Relaxed point defects in Cu4Si5O12 (I-4)

Each is one defect in a periodic cell, named by the atoms that it adds and removes. Nearby atoms may have rearranged, and its site needn't be the most stable one. Unless it was free, the lattice is the bulk crystal's, which may come from another functional.

O in place of one Cu atom (Cu11O37Si15, charge +1), loosely relaxed in r2SCAN:
63
Lattice="0 12.5331 0 -12.5331 0 0 -6.2666 6.2666 9.3687" pbc="T T T"
O -8.156 6.177 0.216
O -4.436 6.295 0.31
Cu -9.359 3.111 0.615
O -3.893 3.723 0.796
Si -5.045 4.857 0.773
Si -7.562 7.596 0.754
O -8.708 8.736 0.778
Cu -3.145 9.439 0.835
O -11.342 0.642 0.885
O -1.169 11.922 0.896
O -9.963 2.329 2.121
O -5.681 5.028 2.245
O -6.986 7.374 2.244
Cu -3.136 3.129 2.358
Cu -9.437 9.321 2.356
O -2.511 10.217 2.36
Si -13.885 11.338 2.392
Si -11.138 13.732 2.382
O -12.466 10.705 2.876
O -12.501 14.42 2.896
Si -6.351 6.19 3.153
O -10.632 12.553 3.344
O -9.605 2.746 3.433
O -14.3 12.547 3.392
Cu -3.163 9.427 3.863
O -10.126 9.991 3.913
Si -11.254 11.144 3.866
Si -13.71 13.981 3.892
O -14.852 15.12 3.911
O -7.523 5.558 4.045
O -5.155 6.855 4.019
O -11.845 11.392 5.347
O -3.777 8.65 5.385
O -13.111 13.778 5.377
Si -7.692 4.951 5.547
Si -4.918 7.507 5.476
Cu -9.421 9.359 5.482
Cu -15.638 15.692 5.472
O -8.77 3.805 5.656
O -6.183 4.453 5.974
O -6.319 8.151 5.991
Si -12.478 12.573 6.246
O -8.074 6.228 6.509
O -4.424 6.358 6.51
Cu -15.655 9.416 6.904
Si -5.01 4.909 6.978
Si -7.504 7.658 6.987
O -8.663 8.79 7.044
O -16.363 16.334 7.026
O -13.683 11.922 7.101
O -11.31 13.173 7.182
Cu -9.382 15.658 7.16
O -6.882 7.482 8.475
O -15.01 10.125 8.458
O -18.146 17.625 8.472
Cu -9.423 9.368 8.604
Si -13.898 11.293 8.568
Cu -15.698 15.644 8.589
Si -11.166 13.755 8.684
O -10.056 14.926 8.693
O -12.483 10.696 9.096
O -12.617 14.324 9.142
Si -6.259 6.279 9.351

Cu in place of one Si atom (Cu13O36Si14, charge -3), loosely relaxed in r2SCAN:
63
Lattice="0 12.5331 0 -12.5331 0 0 -6.2666 6.2666 9.3687" pbc="T T T"
Cu -12.526 12.506 0.01
O -8.122 6.249 0.181
O -4.418 6.304 0.189
O -10.97 1.127 0.645
O -1.552 11.346 0.636
O -3.869 3.758 0.738
Si -7.54 7.659 0.746
O -8.671 8.79 0.746
Cu -9.336 2.973 0.836
Si -4.999 4.894 0.751
Cu -3.14 9.597 0.761
Cu -2.996 3.205 2.24
Si -1.57 11.254 2.209
Si -10.951 13.781 2.21
O -5.548 5.158 2.259
O -6.986 7.387 2.251
Cu -9.537 9.326 2.259
O -2.812 10.235 2.55
O -9.707 2.272 2.553
O -12.731 10.635 2.899
O -12.316 14.414 2.902
O -14.345 12.668 3.036
O -10.704 12.384 3.063
Si -6.268 6.276 3.192
Si -11.418 11.089 3.706
Si -13.642 13.963 3.69
O -14.673 2.675 3.756
O -10.387 9.843 3.782
Cu -9.355 3.16 4.081
O -7.375 5.558 4.112
O -5.164 6.998 4.113
Cu -3.187 9.373 4.09
Cu -9.436 9.436 5.295
O -11.818 11.421 5.262
O -13.263 13.628 5.252
Cu -15.64 15.616 5.259
O -8.949 4.123 5.585
O -16.128 8.427 5.607
Si -7.706 5.157 5.668
Si -4.834 7.387 5.672
Si -12.544 12.525 6.177
O -6.409 4.447 6.311
O -6.133 8.087 6.32
O -4.379 6.066 6.466
O -8.159 6.467 6.477
O -8.558 9.077 6.827
O -16.507 15.979 6.794
Cu -15.602 9.269 7.133
O -13.66 11.803 7.112
O -11.432 13.246 7.116
Cu -9.475 15.8 7.103
Si -4.995 17.217 7.139
Si -7.533 7.837 7.169
Cu -9.234 9.448 8.564
O -15.051 10.13 8.648
Si -13.919 11.266 8.625
Si -11.158 13.808 8.617
O -10.018 14.931 8.609
Cu -15.883 15.664 8.597
O -7.416 7.809 8.735
O -17.625 17.215 8.71
O -12.508 10.688 9.188
O -12.564 14.398 9.182

Cu in place of one Si atom (Cu13O36Si14, charge -2, atomic moments summing to 1 μB), loosely relaxed in r2SCAN:
63
Lattice="0 12.5331 0 -12.5331 0 0 -6.2666 6.2666 9.3687" pbc="T T T"
Cu -12.523 12.487 0
O -8.123 6.239 0.181
O -4.424 6.334 0.186
O -11.076 1.08 0.633
O -1.434 11.349 0.623
O -3.85 3.799 0.743
Si -7.553 7.651 0.749
O -8.7 8.771 0.741
Cu -9.299 3.035 0.846
Si -4.993 4.923 0.755
Cu -3.217 9.528 0.818
Si -1.521 11.226 2.201
Si -10.986 13.795 2.202
Cu -3.018 3.206 2.253
O -5.534 5.178 2.264
O -7.003 7.39 2.257
Cu -9.525 9.33 2.268
O -9.745 2.29 2.491
O -2.769 10.213 2.5
O -12.688 10.62 2.899
O -12.35 14.425 2.883
O -10.716 12.403 3.049
O -14.322 12.644 2.999
Si -6.272 6.285 3.194
Si -11.385 11.095 3.72
Si -13.664 13.949 3.684
O -14.73 2.627 3.769
O -10.32 9.882 3.81
Cu -9.347 3.153 4.033
Cu -3.195 9.38 4.05
O -7.366 5.546 4.113
O -5.183 7.018 4.123
O -13.27 13.612 5.235
Cu -9.413 9.448 5.345
O -11.798 11.431 5.266
Cu -15.636 15.595 5.302
O -8.909 4.062 5.564
O -16.17 8.481 5.588
Si -7.699 5.129 5.659
Si -4.846 7.412 5.675
Si -12.54 12.531 6.176
O -6.389 4.465 6.332
O -6.154 8.068 6.356
O -4.369 6.1 6.48
O -8.177 6.43 6.48
O -16.489 16.014 6.843
O -8.572 9.033 6.897
Cu -15.602 9.285 7.118
O -13.652 11.804 7.107
O -11.441 13.275 7.11
Cu -9.478 15.793 7.095
Si -4.978 17.253 7.147
Si -7.553 7.786 7.185
Cu -9.297 9.502 8.544
Cu -15.801 15.585 8.534
O -15.028 10.121 8.636
Si -13.906 11.268 8.62
Si -11.178 13.83 8.614
O -10.053 14.972 8.616
O -17.655 17.312 8.725
O -7.387 7.671 8.753
O -12.493 10.704 9.189
O -12.586 14.406 9.184

Si in place of one O atom (Cu12O35Si16, charge +1, atomic moments summing to 0.7 μB), loosely relaxed in r2SCAN:
63
Lattice="0 12.5331 0 -12.5331 0 0 -6.2666 6.2666 9.3687" pbc="T T T"
O -8.004 6.085 0.015
O -4.33 6.251 0.242
Si -7.475 7.496 0.627
O -8.659 8.584 0.642
O -3.623 3.743 0.844
Si -4.824 4.82 0.829
O -1.439 11.935 0.845
O -11.958 1.14 0.911
Cu -3.082 9.388 0.857
Cu -9.406 2.643 1.007
O -6.952 7.224 2.134
Cu -9.298 9.422 2.134
Si -11.213 1.604 2.261
O -5.326 5.076 2.344
Si -13.944 11.375 2.366
Cu -2.966 3.163 2.464
O -2.471 10.165 2.46
O -12.397 10.901 2.648
Si -8.763 13.55 2.573
O -10.476 12.701 2.88
Si -6.19 6.197 3.118
O -14.243 12.611 3.375
O -12.353 14.521 3.352
O -9.97 10.24 3.631
Si -11.156 11.309 3.585
Cu -9.345 2.848 3.789
O -7.316 5.394 3.955
O -5.163 7.048 4.028
Cu -3.145 9.465 4.033
Si -13.727 13.976 4.095
O -14.856 15.121 4.09
O -11.678 11.651 5.062
Cu -9.432 9.558 5.257
O -8.897 3.833 5.368
Si -7.777 5.007 5.455
Si -5.01 7.624 5.533
O -3.857 8.757 5.596
O -13.355 13.59 5.627
Cu -15.725 15.764 5.591
O -6.472 8.203 5.954
O -8.389 6.345 6.143
O -6.476 4.514 6.294
Si -12.44 12.418 6.273
O -4.612 6.398 6.518
Si -7.776 7.706 6.783
O -8.886 8.87 6.857
Cu -9.397 15.626 6.993
Si -5.166 4.997 7.127
O -13.371 11.379 7.111
O -16.564 16.391 7.108
Cu -15.658 9.268 7.224
O -11.273 13.098 7.158
O -7.307 7.378 8.292
Cu -9.364 9.457 8.539
Si -11.051 13.733 8.64
O -9.925 14.896 8.614
Cu -15.73 15.623 8.553
Si -13.742 10.997 8.665
O -18.149 17.847 8.66
O -14.883 9.834 8.822
O -12.491 14.314 9.12
Si -6.576 6.422 9.342
O -12.352 10.512 9.348

One Cu vacancy (Cu31O96Si40, charge -1), relaxed in r2SCAN:
167
Lattice="12.5331 0 -12.4916 0 -12.5331 -12.4916 0 12.5331 -12.4916" pbc="T T T"
O 10.741 0.044 -34.108
Si 11.403 1.465 -33.637
O 11.99 1.237 -32.14
Cu 9.437 -3.208 -30.518
O 11.373 -0.591 -30.373
O 9.993 -2.37 -28.98
Si 11.131 -1.231 -28.908
Cu 9.397 3.142 -28.892
O 12.474 1.83 -28.352
O 10.662 -0.049 -27.89
Cu 9.411 -3.159 -27.427
Si 11.264 1.375 -27.375
O 10.124 2.513 -27.326
O 11.871 1.148 -25.889
Si 7.696 -5.038 -25.763
O 8.843 -3.911 -25.847
Cu 9.332 3.095 -25.772
O 6.283 -4.404 -25.257
O 6.243 4.445 -25.284
Si 12.491 -0.038 -24.988
Si 12.507 12.498 -24.981
O 8.146 -6.21 -24.729
O 8.076 6.258 -24.688
Cu 3.113 3.111 -24.389
Cu 9.409 -3.153 -24.268
O 8.675 -8.78 -24.204
Si 7.54 -7.641 -24.243
Si 5.087 -4.822 -24.239
O 3.97 -3.665 -24.212
O 8.542 3.671 -24.215
Si 7.423 4.832 -24.237
O 11.287 -0.652 -24.104
O 1.168 0.511 -24.079
Cu 9.418 9.411 -24.121
O 11.29 11.884 -24.106
O 6.923 -7.431 -22.758
O 5.711 -5.029 -22.756
O 2.635 2.357 -22.836
O 6.8 5.02 -22.76
Cu 3.185 -3.086 -22.652
O 9.954 -2.418 -22.672
Si 1.507 1.287 -22.672
Cu 9.312 3.082 -22.652
O 5.565 7.393 -22.734
Cu 9.477 -9.343 -22.644
Si 11.087 -1.276 -22.623
O 10.008 10.206 -22.571
Si 11.154 11.341 -22.584
O 0.054 1.879 -22.156
O 12.523 -1.877 -22.145
O 0.057 -1.794 -22.11
O 12.436 1.809 -22.104
Si 6.313 -6.234 -21.864
Si 6.16 6.183 -21.831
O 10.634 -0.079 -21.622
O 1.89 0.08 -21.621
O 10.266 -9.919 -21.09
Cu 9.384 -3.144 -21.086
O 2.401 -2.506 -21.097
Si 1.286 -1.335 -21.14
Si 11.222 1.355 -21.121
O 10.083 2.489 -21.094
Cu 9.428 9.358 -21.061
O 5.123 -6.852 -20.959
O 7.514 -5.63 -20.969
O 7.372 6.809 -20.954
O 4.976 5.571 -20.949
O 0.686 -1.153 -19.639
O 11.822 1.132 -19.632
O 8.854 8.5 -19.556
Cu 9.461 -9.346 -19.539
O 3.757 -8.612 -19.538
Si 4.897 -7.476 -19.48
Si 7.687 -5.009 -19.483
O 8.823 -3.871 -19.497
Cu 3.163 -3.105 -19.531
Cu 9.313 3.082 -19.532
Si 7.644 7.437 -19.489
O 3.61 3.893 -19.368
Si 4.749 4.961 -19.449
O 6.319 -8.087 -18.973
O 6.242 -4.406 -19.039
O 6.243 4.4 -19.014
O 6.279 8.152 -18.969
Si 0.055 0.039 -18.751
Si 12.441 -0.068 -18.743
O 4.454 -6.278 -18.475
O 8.118 -6.204 -18.473
O 8.06 6.249 -18.463
O 4.458 6.275 -18.5
Cu 3.121 -9.423 -18.017
O 8.672 -8.776 -17.974
Si 7.532 -7.642 -17.986
Si 5.064 -4.84 -18.008
O 3.922 -3.708 -17.961
O 8.567 3.678 -17.963
Si 7.423 4.818 -18.006
Si 5.057 7.679 -18.001
O 3.938 8.845 -17.959
Cu 9.381 -3.15 -17.905
O 11.251 -0.688 -17.842
O 1.218 0.629 -17.797
Cu 3.115 3.18 -17.804
O 2.507 -10.232 -16.491
O 6.95 -7.426 -16.489
O 5.737 -5.029 -16.547
O 6.829 5.034 -16.508
O 5.652 7.464 -16.502
Cu 3.128 -3.15 -16.398
Cu 9.361 3.11 -16.409
Cu 3.146 9.395 -16.396
O 9.953 -2.411 -16.32
Si 11.094 -1.273 -16.335
Si 1.394 1.235 -16.307
O 2.533 2.358 -16.256
O 0.007 -1.855 -15.886
O 12.475 1.816 -15.889
Si 6.313 -6.219 -15.617
Si 6.242 6.247 -15.621
O 10.675 -0.052 -15.352
O 1.798 0.011 -15.31
Cu 3.102 -9.418 -14.957
Si 1.199 -1.432 -14.866
Si 11.283 1.382 -14.871
O 10.149 2.527 -14.85
Si 1.203 11.102 -14.879
O 5.084 -6.815 -14.766
O 2.331 -2.581 -14.84
O 2.351 9.971 -14.837
O 7.477 -5.608 -14.679
Cu 9.383 -3.156 -14.741
Cu 3.133 3.136 -14.715
O 5.053 5.659 -14.693
O 7.458 6.838 -14.728
O 3.675 -8.578 -13.438
O 0.576 -1.244 -13.378
O 11.9 1.17 -13.392
O 0.555 11.298 -13.413
Si 4.822 -7.472 -13.305
Cu 3.11 -3.163 -13.275
Cu 9.411 3.154 -13.286
Cu 3.167 9.426 -13.28
Si 7.662 -5.043 -13.168
O 8.818 -3.922 -13.17
O 3.743 3.926 -13.171
Si 4.884 5.059 -13.199
O 6.234 -4.429 -12.69
O 6.329 4.459 -12.743
O 4.378 -6.278 -12.296
O 4.47 6.276 -12.203
Si 4.998 -4.885 -11.734
O 3.885 -3.719 -11.704
O 1.136 0.587 -11.579
Cu 3.112 3.134 -11.64
Cu 3.11 -3.146 -10.138
Si 1.336 1.202 -10.092
O 2.479 2.337 -10.11
O 1.769 0.001 -9.085
O 2.32 -2.572 -8.579
Si 1.173 -1.445 -8.625
Cu 3.126 3.132 -8.583
O 0.516 -1.26 -7.156
Cu 3.133 -3.148 -7.03
O 1.111 0.538 -5.365
Si 1.356 1.184 -3.899
O 0.01 -1.872 -3.405
O 1.805 0.001 -2.879
